Relaxed structures from a DFT study of CH adsorbed on Al/Sc-terminated Al3Sc(111) precovered with 13.8 N per nm²

They can include metastable forms and reference structures, such as a clean host or a free molecule. Learned potentials proposed many of the starting structures, and made any amorphous part.

A slab (Al48CHN16Sc16), relaxed in rev-vdW-DF2 with the first 32 atoms held:
82
Lattice="11.5808 0 0 -5.7904 10.0292 0 0 0 22.5" pbc="T T F"
Sc 0 0 6
Al 2.895 0 6
Sc 5.79 0 6
Al 8.686 0 6
Al -1.448 2.507 6
Al 1.448 2.507 6
Al 4.343 2.507 6
Al 7.238 2.507 6
Sc -2.895 5.015 6
Al 0 5.015 6
Sc 2.895 5.015 6
Al 5.79 5.015 6
Al -4.343 7.522 6
Al -1.448 7.522 6
Al 1.448 7.522 6
Al 4.343 7.522 6
Al 1.448 0.836 8.364
Al 4.343 0.836 8.364
Al 7.238 0.836 8.364
Al 10.133 0.836 8.364
Sc 0 3.343 8.364
Al 2.895 3.343 8.364
Sc 5.79 3.343 8.364
Al 8.686 3.343 8.364
Al -1.448 5.85 8.364
Al 1.448 5.85 8.364
Al 4.343 5.85 8.364
Al 7.238 5.85 8.364
Sc -2.895 8.358 8.364
Al 0 8.358 8.364
Sc 2.895 8.358 8.364
Al 5.79 8.358 8.364
Al -1.359 9.137 10.514
Al 5.828 1.609 10.609
Al 2.981 6.634 10.647
Al -4.361 9.177 10.585
Al 1.565 4.034 10.724
Al -1.459 4.296 10.655
Al 4.304 9.274 10.674
Sc 3.008 1.531 10.84
Al 7.248 4.396 10.753
Sc 5.791 6.806 10.796
Al 1.539 9.193 10.768
Sc 8.664 1.834 10.915
Al 0.012 1.672 10.959
Al 4.39 4.199 11.06
Sc 0.138 6.629 11.228
Al -2.973 6.862 11.581
N -1.384 7.952 11.935
N 1.45 8.867 12.708
N 0.026 1.52 12.873
N 4.35 4.196 12.992
Al 2.951 9.894 12.99
Sc -0.268 9.986 13.039
N 3.1 1.196 13.136
N 8.521 1.745 13.141
Al 1.602 2.343 13.207
Sc 6.049 9.533 13.226
Sc 8.849 4.328 13.473
Al 5.865 5.113 13.459
Sc 2.613 5.339 13.492
N 0.234 6.09 13.528
N -2.964 6.389 13.488
Al 4.257 2.541 13.736
Al -1.334 7.146 13.672
N 5.63 6.936 13.826
Al 10.199 1.751 14.069
Al 7.073 2.365 14.125
Al 1.107 7.71 14.178
N 7.068 4.127 14.348
N 4.245 9.697 14.313
N 5.568 1.491 14.362
N 1.807 3.694 14.376
Al 0.15 4.425 14.433
Al 7.34 7.313 14.354
Al -2.568 9.779 14.397
Al 4.183 7.853 14.572
N -1.325 3.472 14.697
N -4.151 9.06 14.697
N 2.659 6.984 14.769
C -0.862 8.662 14.753
H -0.811 8.742 15.852

A slab (Al48CHN16Sc16), relaxed in rev-vdW-DF2 with the first 32 atoms held:
82
Lattice="11.5808 0 0 -5.7904 10.0292 0 0 0 22.5" pbc="T T F"
Sc 0 0 6
Al 2.895 0 6
Sc 5.79 0 6
Al 8.686 0 6
Al -1.448 2.507 6
Al 1.448 2.507 6
Al 4.343 2.507 6
Al 7.238 2.507 6
Sc -2.895 5.015 6
Al 0 5.015 6
Sc 2.895 5.015 6
Al 5.79 5.015 6
Al -4.343 7.522 6
Al -1.448 7.522 6
Al 1.448 7.522 6
Al 4.343 7.522 6
Al 1.448 0.836 8.364
Al 4.343 0.836 8.364
Al 7.238 0.836 8.364
Al 10.133 0.836 8.364
Sc 0 3.343 8.364
Al 2.895 3.343 8.364
Sc 5.79 3.343 8.364
Al 8.686 3.343 8.364
Al -1.448 5.85 8.364
Al 1.448 5.85 8.364
Al 4.343 5.85 8.364
Al 7.238 5.85 8.364
Sc -2.895 8.358 8.364
Al 0 8.358 8.364
Sc 2.895 8.358 8.364
Al 5.79 8.358 8.364
Sc 8.788 1.612 10.59
Al 0.002 1.673 10.625
Al 4.322 9.18 10.632
Al -1.434 4.151 10.689
Al 1.41 4.259 10.699
Al -2.767 6.619 10.742
Al 2.796 6.674 10.695
Al -1.324 9.122 10.743
Al 1.471 9.2 10.688
Sc 2.89 1.66 10.762
Sc 5.802 6.705 10.755
Al 4.297 4.213 10.993
Al 5.968 1.53 11.108
Al 7.463 4.104 11.103
Al -4.21 9.127 11.08
Sc 0.116 6.607 11.971
N 2.215 7.104 12.644
N 0.734 4.541 12.663
N 5.534 6.721 12.841
N 2.726 1.915 12.857
Al 1.014 2.683 12.859
Al 3.974 7.785 12.855
N -4.556 9.332 12.915
N 5.944 1.547 13.15
N 7.451 4.12 13.142
N 4.395 4.168 13.064
Sc 10.974 0.282 13.209
Al 7.626 2.293 13.287
Al 4.379 2.413 13.288
Al 5.919 5.04 13.278
Sc 2.605 5.169 13.455
Sc -2.646 5.354 13.8
Sc -0.213 9.677 13.785
Al 2.193 0.518 13.948
Al 6.517 7.863 13.928
N -0.598 7.033 13.979
N 9.056 1.478 14.156
N 0.447 1.702 14.344
Al 0.072 5.213 14.612
N -3.649 6.928 14.628
Al 1.329 7.403 14.555
Al -2.178 7.952 14.642
C 4.557 8.697 14.587
N -2.082 9.748 14.632
Al -1.147 2.531 14.796
Al 2.962 9.84 14.861
N -1.389 4.265 14.997
N 1.347 9.14 14.977
N 1.723 5.732 15.16
H 4.364 7.88 15.316

A slab (Al48CHN16Sc16), relaxed in rev-vdW-DF2 with the first 32 atoms held:
82
Lattice="11.5808 0 0 -5.7904 10.0292 0 0 0 22.5" pbc="T T F"
Sc 0 0 6
Al 2.895 0 6
Sc 5.79 0 6
Al 8.686 0 6
Al -1.448 2.507 6
Al 1.448 2.507 6
Al 4.343 2.507 6
Al 7.238 2.507 6
Sc -2.895 5.015 6
Al 0 5.015 6
Sc 2.895 5.015 6
Al 5.79 5.015 6
Al -4.343 7.522 6
Al -1.448 7.522 6
Al 1.448 7.522 6
Al 4.343 7.522 6
Al 1.448 0.836 8.364
Al 4.343 0.836 8.364
Al 7.238 0.836 8.364
Al 10.133 0.836 8.364
Sc 0 3.343 8.364
Al 2.895 3.343 8.364
Sc 5.79 3.343 8.364
Al 8.686 3.343 8.364
Al -1.448 5.85 8.364
Al 1.448 5.85 8.364
Al 4.343 5.85 8.364
Al 7.238 5.85 8.364
Sc -2.895 8.358 8.364
Al 0 8.358 8.364
Sc 2.895 8.358 8.364
Al 5.79 8.358 8.364
Al 5.804 1.611 10.616
Al -1.411 4.16 10.629
Sc 5.78 6.806 10.59
Al -4.288 9.234 10.61
Al 4.426 9.255 10.592
Al -2.949 6.698 10.694
Al 2.965 6.707 10.676
Al 1.363 9.109 10.689
Sc 8.655 1.665 10.807
Al 1.563 4.099 10.78
Al -1.509 8.982 10.919
Al 7.114 4.324 11.028
Sc 3.079 1.598 11.091
Al 0.11 1.691 11.065
Al 4.238 4.433 11.37
Sc 0.104 6.586 11.533
N -1.788 7.368 12.054
N 1.522 8.619 12.566
Al 3.12 9.55 12.792
N 8.411 1.362 12.89
N 0.177 1.474 12.972
N 7.161 4.357 12.977
Sc -2.587 5.13 13.11
Sc 6.25 0.474 13.213
Sc 6.149 9.395 13.273
N 3.336 1.576 13.432
N 4.237 4.501 13.368
Al 5.774 5.525 13.416
Al 1.634 2.26 13.744
N 0.111 6.149 13.74
Al 10.103 1.601 13.81
Al 4.653 2.802 13.853
Al 7.72 2.832 13.9
Al -1.418 7.379 13.941
Sc 2.37 5.323 13.956
Al 1.039 7.827 14.206
N -1.882 3.411 14.253
N -0.629 9.012 14.338
N 4.271 9.697 14.28
Al -2.247 9.955 14.262
N 5.736 7.13 14.35
N 6.16 2.079 14.475
Al -0.282 4.394 14.457
N -3.869 9.284 14.577
N 1.354 3.719 14.734
Al 4.144 7.943 14.827
C -2.706 6.36 14.932
N 2.561 7.138 14.941
Al -4.154 7.543 14.976
H -2.446 5.782 15.83

A slab (Al48N16Sc16), relaxed in rev-vdW-DF2 with the first 32 atoms held:
80
Lattice="11.5808 0 0 -5.7904 10.0292 0 0 0 22.5" pbc="T T F"
Sc 0 0 6
Al 2.895 0 6
Sc 5.79 0 6
Al 8.686 0 6
Al -1.448 2.507 6
Al 1.448 2.507 6
Al 4.343 2.507 6
Al 7.238 2.507 6
Sc -2.895 5.015 6
Al 0 5.015 6
Sc 2.895 5.015 6
Al 5.79 5.015 6
Al -4.343 7.522 6
Al -1.448 7.522 6
Al 1.448 7.522 6
Al 4.343 7.522 6
Al 1.448 0.836 8.364
Al 4.343 0.836 8.364
Al 7.238 0.836 8.364
Al 10.133 0.836 8.364
Sc 0 3.343 8.364
Al 2.895 3.343 8.364
Sc 5.79 3.343 8.364
Al 8.686 3.343 8.364
Al -1.448 5.85 8.364
Al 1.448 5.85 8.364
Al 4.343 5.85 8.364
Al 7.238 5.85 8.364
Sc -2.895 8.358 8.364
Al 0 8.358 8.364
Sc 2.895 8.358 8.364
Al 5.79 8.358 8.364
Al -1.36 9.187 10.519
Al 5.837 1.61 10.626
Al -4.328 9.183 10.564
Al 1.508 4.092 10.727
Al -1.446 4.288 10.688
Al 2.941 6.657 10.668
Al 4.253 9.293 10.704
Sc 2.988 1.559 10.834
Al 7.261 4.402 10.755
Sc 0.067 6.674 10.776
Al -0.021 1.676 10.861
Sc 8.652 1.847 10.975
Al 4.415 4.176 10.966
Sc 5.787 6.85 10.965
Al 1.529 9.193 10.951
Al -2.834 6.766 11.519
N -1.249 7.907 11.861
N -0.076 1.626 12.786
N 4.417 4.09 12.907
Sc 5.367 0.118 13.06
N 2.967 1.218 13.094
Al 1.501 2.455 13.06
N 1.322 9.007 13.061
Sc -5.507 9.661 13.108
Al 2.855 10.007 13.144
N 8.485 1.841 13.305
Al 5.939 5.034 13.283
Sc 2.767 5.245 13.302
N 5.722 6.917 13.377
N -2.829 6.426 13.452
Sc 8.946 4.346 13.63
Al -1.266 7.344 13.657
Al 3.962 2.622 13.928
Al 10.222 1.794 14.118
Al 7.349 7.295 14.132
Al 6.947 2.452 14.187
N 0.151 6.265 14.171
Al 1.44 7.54 14.162
N 4.296 9.687 14.25
Al 4.376 7.828 14.307
Al -2.731 9.763 14.314
N 5.395 1.595 14.439
N 1.959 3.657 14.367
N 7.086 4.222 14.401
N 2.984 6.808 14.625
Al 0.302 4.48 14.71
N -4.288 8.998 14.657
N -1.174 3.474 14.813
